Relaxed crystal structures

CsRhTe2 (P63/mmc), relaxed in r2SCAN+rVV10:
{"group": "P6_3/mmc", "cell": {"a": 4.135, "c": 16.393}, "sites": [["Cs", "2d", "1/3", "2/3", 0.75], ["Rh", "2a", 0, 0, 0], ["Te", "4f", "1/3", "2/3", 0.0773]]}

Cs2NiTe2 (Pbam), relaxed in r2SCAN+rVV10:
{"group": "Pbam", "cell": {"a": 13.206, "b": 6.843, "c": 3.886}, "sites": [["Cs", "4g", 0.1481, 0.6246, 0], ["Ni", "2a", 0, 0, 0], ["Te", "4h", 0.0987, 0.1459, 0.5]]}

Cs2NiTe2 (C2), relaxed in r2SCAN+rVV10:
{"group": "C2", "cell": {"a": 15.694, "b": 7.664, "c": 7.021, "beta": 109.43}, "sites": [["Cs", "4c", 0.1426, 0, 0.3601], ["Cs", "4c", 0.1492, 0.328, 0.8643], ["Ni", "2a", 0, 0.6548, 0], ["Ni", "2b", 0, 0.6527, 0.5], ["Te", "4c", 0.0938, 0.8295, 0.8195], ["Te", "4c", 0.1036, 0.5048, 0.3263]]}

Cs2NiTe2 (Pnnm), relaxed in r2SCAN+rVV10:
{"group": "Pnnm", "cell": {"a": 14.345, "b": 6.69, "c": 3.886}, "sites": [["Cs", "4g", 0.1366, 0.6231, 0], ["Ni", "2a", 0, 0, 0], ["Te", "4g", 0.0943, 0.1396, 0.5]]}
